Relaxed structures: amorphous Si75Zr25 oxynitride with 59% N

A learned potential made each cell by melting and quenching, and DFT then relaxed it at 0 K.

A cell of the glass, with its volume free (N36O26Si30Zr10), relaxed in r2SCAN+rVV10:
102
Lattice="10.8454 0 0 0 10.8454 0 0 0 10.8454" pbc="T T T"
N 2.451 4.239 0.034
N 2.285 7.125 0.057
N 9.805 3.206 0.235
N 1.291 1.567 0.258
Si 1.767 10.787 0.309
O 4.666 5.865 0.355
N 0.608 9.451 0.403
Si 3.029 5.764 0.485
Si 7.738 0.22 0.591
O 4.944 8.412 0.692
Zr 3.158 2.235 0.89
Si 7.986 7.974 1.152
N 7.408 9.566 1.21
N 7.459 3.724 1.322
O 2.958 0.183 1.41
O 9.605 7.949 1.355
Si 8.882 2.782 1.595
N 8.328 1.166 1.863
Si 0.046 8.844 1.894
O 4.543 3.33 2.124
O 2.879 5.572 2.374
Zr 5.646 9.118 2.375
Si 6.318 3.603 2.514
N 7.401 7.393 2.632
O 1.104 7.77 2.553
O 10.788 10.211 2.749
O 9.627 3.402 2.993
Si 4.122 4.646 3.126
N 5.734 5.104 3.08
O 5.281 0.087 3.173
Si 1.767 6.571 3.381
N 1.367 2.798 3.55
Si 0.181 3.936 3.527
Si 6.284 6.539 3.632
N 5.029 7.637 3.656
N 6.716 2.604 3.805
Zr 7.5 0.654 3.92
N 0.427 5.554 3.967
Zr 0.811 0.553 4.175
Si 8.096 7.952 4.168
O 7.484 9.443 4.2
O 9.683 7.771 4.397
Si 4.468 0.178 4.673
N 3.118 1.222 4.66
N 3.823 4.052 4.667
N 2.689 6.916 4.696
O 9.418 0.472 4.804
Si 2.574 2.84 4.821
O 1.207 9.655 4.929
N 7.308 6.653 4.993
Si 4.079 7.854 5.036
O 4.002 9.508 5.077
Si 10.398 6.529 5.235
N 5.874 0.724 5.547
Zr 5.616 2.915 5.524
N 0.365 1.369 6.29
N 1.961 3.522 6.261
N 9.488 5.638 6.342
N 0.651 7.294 6.325
Si 9.815 0.455 6.418
Zr 2.824 5.551 6.396
Si 7.762 5.737 6.387
Si 1.032 8.962 6.358
N 6.85 4.266 6.513
N 4.518 6.974 6.46
O 10.496 9.763 7.009
O 6.275 8.983 7.051
O 2.319 9.382 7.233
Si 1.37 2.302 7.318
N 8.451 0.576 7.374
Zr 6.329 0.031 7.535
Si 5.708 7.537 7.529
N 5.601 2.263 7.745
N 7.229 6.697 7.745
N 2.741 1.331 7.892
Si 6.719 3.543 8.088
Zr 0.005 6.237 8.053
Si 2.976 10.505 8.242
N 1.88 5.64 8.256
O 3.582 3.794 8.446
O 4.57 10.482 8.38
Si 4.095 2.226 8.558
N 8.242 3.056 8.715
N 0.84 3.164 8.797
Si 8.57 1.416 8.884
O 0.499 8.037 9.021
O 5.096 7.52 9.058
Si 2.159 4.243 9.192
Si 8.016 7.145 9.168
O 8.634 8.637 9.151
Zr 10.195 9.805 9.152
O 6.346 4.541 9.325
N 10.15 0.981 9.42
O 9.239 6.029 9.396
N 2.24 9.984 9.682
N 7.45 0.549 9.854
Si 0.107 2.311 10.15
O 4.238 1.917 10.166
Si 1.635 8.41 10.202
Zr 8.114 4.422 10.302
Si 5.426 7.189 10.603
N 7.212 7.01 10.713

A cell of the glass, with its volume free (N36O24Si29Zr10), relaxed in r2SCAN+rVV10:
99
Lattice="10.625 0 0 0 10.625 0 0 0 10.625" pbc="T T T"
N 0.706 9.071 0.037
Zr 4.682 6.475 0.117
Si 1.775 5.721 0.339
Si 0.394 0.144 0.407
N 9.39 0.57 0.479
N 6.976 6.562 0.54
Si 6.696 8.254 0.804
Si 10.44 7.83 0.866
O 5.065 8.267 0.974
Zr 1.866 2.676 1.125
O 5.136 0.67 1.269
O 3.109 5.373 1.382
N 0.704 6.466 1.377
N 1.328 0.799 1.738
O 7.852 3.913 1.705
O 0.462 3.85 1.888
O 9.665 8.471 2.097
O 7.072 9.091 2.115
Si 0.242 5.317 2.563
O 3.353 9.398 2.562
N 2.934 3.238 2.837
Zr 5.297 10.094 2.853
Zr 8.702 10.171 2.924
Si 2.948 4.932 3.033
N 7.138 0.804 3.192
Si 8.074 4.579 3.162
N 9.416 5.583 3.244
Zr 2.113 10.511 3.406
N 1.504 5.522 3.707
N 6.917 5.732 3.674
N 5.455 3.098 3.865
Si 3.865 2.503 4.025
N 4.18 5.602 3.994
O 10.589 10.449 4.055
N 3.876 0.823 4.171
Si 6.866 2.05 4.25
Si 5.666 4.796 4.265
N 8.005 3.374 4.445
Zr 8.593 7.03 4.496
O 8.362 8.968 4.499
O 2.724 7.866 4.583
O 5.635 9.454 4.781
Si 1.48 6.748 4.876
Si 3.869 6.818 5.183
N 0.075 7.379 5.425
O 1.222 1.338 5.547
Si 10.508 0.362 5.584
N 3.328 2.917 5.752
N 6.648 1.337 5.857
Si 7.664 4.159 5.95
O 9.262 1.249 5.967
N 5.876 4.524 6.021
O 2.556 6.075 6.064
N 5.222 7.184 6.082
N 8.305 5.709 6.173
Si 5.662 8.817 6.246
Zr 4.697 0.854 6.285
Si 1.977 2.232 6.676
Si 4.549 3.682 6.737
O 0.096 9.86 6.702
Si 7.966 1.536 6.925
Si 0.115 8.252 6.909
N 4.43 9.628 7.091
O 8.043 3.172 7.194
O 6.967 9.025 7.278
Si 9.111 6.069 7.616
O 9.356 7.713 7.615
O 2.729 1.121 7.651
O 1.004 3.023 7.682
N 5.106 2.48 7.782
Zr 5.809 6.056 7.79
N 3.89 4.718 7.974
N 1.402 7.913 7.966
N 10.535 5.281 8.071
Zr 1.947 5.874 8.096
N 8.177 0.66 8.424
Si 7.22 9.861 8.712
N 7.812 5.873 8.763
Si 4.524 9.237 8.757
Si 0.105 3.816 8.948
N 4.958 7.543 8.929
Si 4.507 3.405 9.091
Si 2.758 0.81 9.28
N 5.686 10.424 9.323
Si 1.865 8.481 9.519
N 3.052 9.754 9.479
N 9.32 3.107 9.645
O 1.252 1.118 9.87
Si 8.633 1.531 9.929
Si 8.057 7.102 9.912
N 3.864 2.006 10.049
N 1.481 4.308 10.002
N 5.452 4.519 10.016
N 2.526 6.896 9.993
N 7.566 8.733 9.963
O 9.593 7.016 10.348
Si 5.485 1.11 10.419
O 6.946 2.021 10.357
Zr 7.489 4.291 10.458

A cell of the glass, with its volume free (N36O26Si30Zr10), relaxed in r2SCAN+rVV10:
102
Lattice="10.7288 0 0 0 10.7288 0 0 0 10.7288" pbc="T T T"
N 9.279 7.419 0.107
Si 1.593 4.804 0.185
O 6.611 7.919 0.309
N 4.023 8.54 0.317
O 10.664 5.037 0.354
Si 9.943 1.157 0.594
O 0.802 1.328 0.997
Si 5.495 8.766 1.04
Si 2.565 8.91 1.123
O 5.846 10.41 1.193
Si 2.382 1.236 1.394
O 2.097 4.616 1.696
Si 9.5 7.637 1.738
O 2.701 10.422 1.706
O 9.024 0.809 1.876
O 9.966 9.122 2.193
O 8.102 3.85 2.393
O 10.694 6.639 2.391
N 2.378 7.956 2.501
Zr 9.946 4.445 2.606
O 8.199 7.208 2.574
N 5.55 8.172 2.599
Si 6.219 0.081 2.773
O 6.655 1.627 2.841
N 2.905 1.963 2.835
N 5.259 4.018 2.908
Si 9.151 10.338 2.94
Si 6.729 3.23 3.123
Zr 3.307 4.106 3.221
Si 7.066 8.097 3.342
N 7.557 9.792 3.301
O 10.721 2.823 3.42
Si 1.226 7.134 3.384
O 4.087 6.084 3.476
N 4.828 10.538 3.801
Zr 4.047 8.091 3.942
Si 3.346 0.814 4.001
N 10.215 0.193 4.147
O 2.265 10.286 4.34
O 0.525 8.248 4.412
N 1.644 5.917 4.499
N 9.655 5.129 4.594
Si 10.361 1.868 4.706
Zr 5.558 5.342 4.708
N 6.701 7.244 4.73
Si 0.729 9.874 4.726
N 6.924 3.728 4.754
Si 8.427 4.195 5.342
Si 5.106 0.096 5.52
N 3.989 1.4 5.519
O 0.997 1.661 5.65
N 9.079 2.565 5.601
N 3.708 4.189 5.571
Si 2.805 5.709 5.791
N 4.11 6.866 5.801
O 6.566 0.45 6.016
Zr 10.615 6.283 6.07
O 4.554 9.375 6.101
Si 7.531 7.234 6.208
N 9.1 7.918 6.31
O 0.514 9.812 6.309
N 7.778 5.47 6.534
Si 3.961 2.756 6.621
Zr 7.811 1.646 7.001
Si 4.698 7.955 6.965
Si 9.855 9.274 7.047
N 1.832 5.97 7.164
O 6.305 7.748 7.228
Si 1.16 1.7 7.273
N 8.961 10.679 7.46
N 2.677 2.439 7.714
N 5.35 2.624 7.738
O 10.645 2.624 7.755
Si 8.315 5.287 8.151
N 9.991 5.643 8.22
N 3.639 7.825 8.313
N 10.679 8.75 8.449
N 8.035 3.574 8.51
Si 2.874 6.238 8.526
O 4.106 5.177 8.591
N 1.35 0.665 8.697
Zr 5.863 4.409 8.995
O 4.245 10.336 9.005
O 7.841 8.935 9.14
Si 8.513 10.409 9.103
N 7.371 0.971 9.277
Zr 10.297 3.745 9.317
N 7.322 6.083 9.251
Zr 5.285 1.3 9.404
Si 2.25 2.043 9.355
Si 0.572 10.032 9.413
Si 3.448 9.005 9.517
Zr 0.151 7.039 9.577
Si 7.729 2.557 9.954
N 1.523 3.407 9.975
N 2.024 6.175 10.001
Si 7.761 7.543 10.008
N 9.854 10.606 10.195
N 1.768 9.105 10.286
N 6.126 3.003 10.425
O 3.237 1.585 10.656
N 9.235 2.574 10.717

A cell of the glass, with its volume free (N36O24Si29Zr10), relaxed in r2SCAN+rVV10:
99
Lattice="10.7366 0 0 0 10.7366 0 0 0 10.7366" pbc="T T T"
N 2.7 10.587 0.043
O 0.023 1.684 0.07
Zr 9.731 3.886 0.21
Si 5.669 5.507 0.314
Si 8.301 6.803 0.321
O 9.599 5.875 0.694
N 2.204 7.591 0.686
Zr 4.761 0.23 0.915
Si 9.903 0.437 0.855
Si 3.373 6.367 0.917
O 3.874 2.192 1.032
O 0.761 4.06 0.98
O 6.826 1.146 1.06
N 4.997 6.849 1.151
N 0.444 10.046 1.345
N 5.648 4.172 1.404
Zr 0.088 7.822 1.375
O 8.298 3.62 1.613
Si 2.036 0.015 1.727
O 7.512 7.118 1.72
Si 4.095 3.537 1.933
N 3.017 4.95 1.858
N 5.77 9.406 1.948
Si 6.06 7.775 2.086
N 9.119 0.726 2.345
Si 1.365 4.713 2.326
Si 6.94 3.754 2.45
O 3.387 10.109 2.471
Si 7.472 0.898 2.723
O 0.672 6.154 2.661
N 1.56 1.174 2.854
N 6.58 2.307 3.309
N 10.322 8.414 3.262
N 3.916 2.962 3.603
O 6.938 4.955 3.63
Zr 10.706 10.429 3.619
N 1.156 3.789 3.705
N 5.72 7.467 3.789
Si 2.2 2.388 3.862
Zr 5.07 9.567 3.892
N 6.946 10.588 4.054
Si 5.937 5.965 4.359
O 2.236 7.906 4.361
Si 5.259 2.247 4.469
Zr 0.403 7.098 4.502
O 4.461 0.795 4.844
O 9.465 10.378 5.101
Si 0.644 3.69 5.384
N 1.425 10.314 5.418
N 1.706 2.317 5.541
Si 7.918 10.489 5.472
O 5.213 5.296 5.607
Si 2.357 8.909 5.65
O 9.499 7.165 5.858
N 0.828 5.28 6.04
N 4.001 9.228 5.958
N 5.832 2.666 6.061
N 9.864 3.338 6.125
O 7.518 9.002 6.199
Si 4.173 0.121 6.369
Si 1.519 0.898 6.471
N 7.999 0.992 6.626
Si 5.801 4.203 6.75
N 1.497 7.926 6.806
Si 8.7 8.129 6.903
Si 1.53 6.234 7.207
N 5.53 0.228 7.276
O 2.98 0.758 7.294
Si 6.551 1.517 7.256
Zr 9.508 5.074 7.276
N 7.254 4.745 7.376
Zr 9.461 2.054 7.68
N 0.556 1.131 7.881
N 9.723 9.048 7.946
O 4.772 3.928 8.011
N 2.904 5.777 8.008
O 8.291 6.898 7.953
N 5.563 6.976 8.045
Si 0.449 8.254 8.137
O 0.275 6.556 8.341
Si 6.93 6.086 8.392
Zr 5.521 9.204 8.354
Si 3.48 4.396 8.844
Si 4.076 6.809 8.773
O 7.116 1.871 8.875
N 9.639 3.82 8.882
O 7.379 8.994 8.903
O 2.504 3.206 9.247
N 3.723 8.385 9.236
O 1.101 9.002 9.41
Si 8.848 9.283 9.473
Zr 1.66 1.441 9.557
N 5.672 10.607 9.933
N 4.137 5.493 10.096
N 7.104 5.881 10.145
N 8.766 0.112 10.229
Si 7.114 0.731 10.16
Si 2.503 8.878 10.276
N 9.229 8.159 10.654

A cell of the glass, with its volume free (N36O26Si30Zr10), relaxed in r2SCAN+rVV10:
102
Lattice="10.7674 0 0 0 10.7674 0 0 0 10.7674" pbc="T T T"
Si 2.698 6.272 0.033
N 10.689 9.021 0.026
Si 7.158 0.222 0.143
N 1.621 2.815 0.203
O 9.03 6.869 0.226
N 7.032 1.926 0.488
Si 10.598 7.383 0.553
Zr 4.186 9.758 0.618
N 2.574 0.229 0.721
Si 5.33 1.792 0.823
N 4.319 3.165 0.791
N 7.896 4.391 0.833
O 6.587 9.416 0.799
Si 0.091 2.701 0.931
N 6.351 6.869 0.94
Si 7.84 6.07 1.064
O 8.385 10.716 1.373
N 3.484 5.911 1.491
N 10.526 4.063 1.867
Si 4.892 6.778 1.877
Zr 10.528 9.928 1.872
N 0.362 1.303 1.988
N 5.15 0.599 2.136
O 0.052 7.575 2.153
O 4.47 8.369 2.217
Si 7.538 9.505 2.194
Si 1.969 0.727 2.32
Si 8.873 4.194 2.275
Zr 3.832 4.181 2.65
O 8.487 5.877 2.613
O 8.931 8.896 2.791
N 1.615 9.983 3.057
O 3.045 1.69 3.168
O 5.273 5.874 3.187
Si 4.719 1.47 3.527
N 8.901 3.055 3.547
O 6.679 9.159 3.49
O 5.178 3.012 3.602
O 2.109 4.512 3.668
Zr 0.231 3.454 3.851
Zr 9.665 7.24 3.996
Zr 4.792 9.359 4.05
O 10.555 5.477 4.386
O 7.138 4.504 4.499
Si 1.713 9.212 4.585
N 5.207 0.496 4.846
O 1.021 1.917 4.776
N 3.083 8.155 4.761
Zr 1.728 6.164 4.9
N 0.485 8.072 4.877
Si 8.097 3.322 5
Zr 6.044 5.915 5.153
N 8.076 7.317 5.619
O 2.146 10.418 5.634
N 3.965 5.821 5.679
N 5.498 8.215 5.797
Si 1.822 1.212 5.958
N 7.261 2.2 6.041
Si 6.288 0.791 6.139
Si 3.94 7.507 6.095
N 9.267 3.646 6.304
O 3.148 2.049 6.419
Si 7.082 8.531 6.39
N 1.252 5.028 6.617
N 7.43 10.188 6.607
N 6.894 5.333 6.997
Si 8.166 6.41 7.125
O 0.821 1.186 7.18
Si 10.483 4.535 7.199
Si 8.244 2.688 7.408
N 5.337 0.961 7.582
Zr 3.128 5.141 7.594
N 3.295 7.327 7.631
O 9.598 5.892 7.694
Si 4.111 2.17 7.757
N 4.76 3.73 7.789
N 9.085 1.339 7.989
O 7.391 7.757 7.96
Si 8.497 10.52 8.012
Si 6.209 4.465 8.272
O 9.841 9.595 8.253
Si 10.689 1.752 8.371
O 0.004 3.404 8.393
N 7.523 3.436 8.832
O 1.8 9.249 8.797
Si 3.226 8.449 8.867
Si 5.64 10.721 8.883
N 4.755 9.277 8.999
N 3.154 2.068 9.185
O 5.852 5.715 9.298
Si 0.333 9.778 9.329
N 7.338 10.403 9.279
N 0.538 0.703 9.607
N 2.938 5.001 9.69
Zr 5.999 7.588 9.742
Si 2.008 1.284 10.248
Si 3.105 3.444 10.333
N 5.25 0.544 10.41
N 3.57 7.727 10.389
Si 8.004 3.088 10.506
O 9.558 2.516 10.648
O 1.062 6.524 10.727

A cell of the glass, with its volume free (N36O24Si30Zr9), relaxed in r2SCAN+rVV10:
99
Lattice="10.7824 0 0 0 10.7824 0 0 0 10.7824" pbc="T T T"
O 0.653 1.588 0.048
N 3.457 2.412 0.039
O 10.161 6.167 0.186
N 4.93 0.012 0.448
O 0.941 8.078 0.418
N 7.476 8.842 0.528
Si 8.465 10.218 0.544
N 5.89 3.768 0.65
Si 2.515 8.063 0.776
Zr 3.881 4.392 1.11
O 7.847 5.832 1.241
N 2.999 6.538 1.361
O 1.636 3.402 1.544
Si 9.461 6.121 1.624
Si 6.657 4.746 1.712
N 5.115 8.505 1.832
N 2.688 9.474 1.936
Si 4.323 10.076 1.851
N 5.494 5.902 2.055
Zr 7.001 7.544 2.29
N 8.735 10.456 2.268
O 9.869 4.757 2.388
Si 4.251 7.023 2.381
N 9.243 7.496 2.578
O 3.768 3.276 2.775
O 1.938 1.06 2.943
Si 2.273 2.665 2.949
O 7.371 3.973 2.938
O 4.643 0.257 3.13
O 9.227 2.272 3.098
Si 9.465 9.095 3.126
Si 8.329 0.963 3.24
Si 1.788 10.217 3.228
Si 8.931 3.88 3.404
N 0.218 9.584 3.58
N 4.03 7.047 4.033
N 6.808 6.857 4.342
N 7.139 0.832 4.357
Si 5.473 0.622 4.458
O 1.813 3.144 4.456
O 8.477 9.037 4.45
O 5.038 4.595 4.873
Si 5.274 6.232 4.929
N 2.24 9.755 4.899
N 9.158 4.448 4.96
Si 0.591 9.149 5.24
O 4.66 1.86 5.254
Zr 8.622 6.679 5.302
Zr 3.854 8.504 5.485
N 5.26 10.129 5.605
O 9.938 1.782 5.768
N 10.638 7.642 5.769
Si 4.808 3.406 5.926
Zr 7.346 9.922 5.975
Si 1.838 2.925 6.089
Si 9.791 3.391 6.115
N 4.794 6.838 6.468
N 1.622 1.301 6.615
N 10.554 9.998 6.556
N 0.545 3.85 6.728
Zr 3.476 0.435 6.793
O 6.153 3.391 6.817
Si 10.747 0.874 6.936
N 3.381 3.341 6.899
N 7.476 5.87 6.97
N 8.269 8.283 7.062
Si 10.021 8.461 7.179
O 8.636 3.304 7.299
Si 7.342 4.303 7.447
N 3.149 8.964 7.441
O 7.44 0.344 7.49
N 2.264 5.696 7.991
Si 7.349 7.194 8.044
Si 0.86 4.714 8.175
Zr 3.867 6.995 8.229
N 10.072 1.231 8.467
Si 3.156 4.244 8.463
O 10.174 5.234 8.579
O 5.979 7.854 8.689
N 3.799 0.284 8.813
Zr 7.855 1.696 8.83
N 10.464 7.888 8.774
Si 2.873 9.642 9.011
O 7.245 4.046 9.08
N 5.76 2.024 9.319
N 1.703 3.694 9.343
N 4.535 4.773 9.273
O 8.135 6.718 9.391
N 1.29 10.099 9.35
Si 9.721 6.502 9.455
Si 0.092 0.514 9.758
Si 5.764 3.654 9.765
Si 0.258 8.912 10.006
Si 4.468 1.24 10.106
N 3.447 8.414 10.106
Zr 5.673 9.028 10.459
O 7.911 0.799 10.617
N 9.96 10.062 10.577
Si 1.804 2.71 10.757
